Relaxed structures from a DFT study of gaseous Fe(CO)4(PH3); name: tetracarbonyl(phosphine)iron

They can include metastable forms and fragments. An ion may have rearranged or come apart. Learned potentials proposed many of the starting structures.

The neutral form of Fe(CO)4(PH3) (4 C, 1 Fe, 3 H, 4 O and 1 P atoms, singlet), relaxed in ωB97X-D3(BJ):
13
pbc="F F F"
Fe -0.014 -0.264 -0.42
C -1 -1.497 0.433
O -1.63 -2.275 0.992
C -0.815 1.123 -1.226
O -1.327 2.019 -1.727
C -0.064 -1.221 -1.937
O -0.095 -1.83 -2.902
C 1.776 -0.363 -0.373
O 2.921 -0.418 -0.327
P 0.047 0.907 1.437
H -0.633 0.426 2.574
H -0.46 2.222 1.436
H 1.294 1.17 2.041

The cation of Fe(CO)4(PH3) (4 C, 1 Fe, 3 H, 4 O and 1 P atoms, charge +1, doublet), relaxed in ωB97X-D3(BJ):
13
pbc="F F F"
Fe 0.257 0.441 0.002
C 1.527 -0.277 1.174
O 2.288 -0.731 1.871
C -1.167 1.299 -0.857
O -2.029 1.797 -1.387
C 0.821 -0.56 -1.527
O 1.142 -1.161 -2.426
C 1.342 1.942 -0.273
O 2 2.839 -0.454
P -1.231 -1.081 0.797
H -1.905 -0.732 1.982
H -2.31 -1.423 -0.036
H -0.735 -2.352 1.133

The anion of Fe(CO)4(PH3) (4 C, 1 Fe, 3 H, 4 O and 1 P atoms, charge -1, doublet), relaxed in ωB97X-D3(BJ):
13
pbc="F F F"
Fe -0.352 -0.324 -1.28
C -1.392 -1.085 -0.049
O -2.011 -1.576 0.804
C -0.332 1.457 -1.368
O -0.27 2.618 -1.388
C -0.037 -1.229 -2.788
O 0.218 -1.83 -3.75
C 1.214 -0.57 -0.484
O 2.235 -0.727 0.045
P -0.207 1.048 2.905
H -0.365 1.02 1.498
H 0.166 -0.317 2.994
H 1.133 1.516 2.862
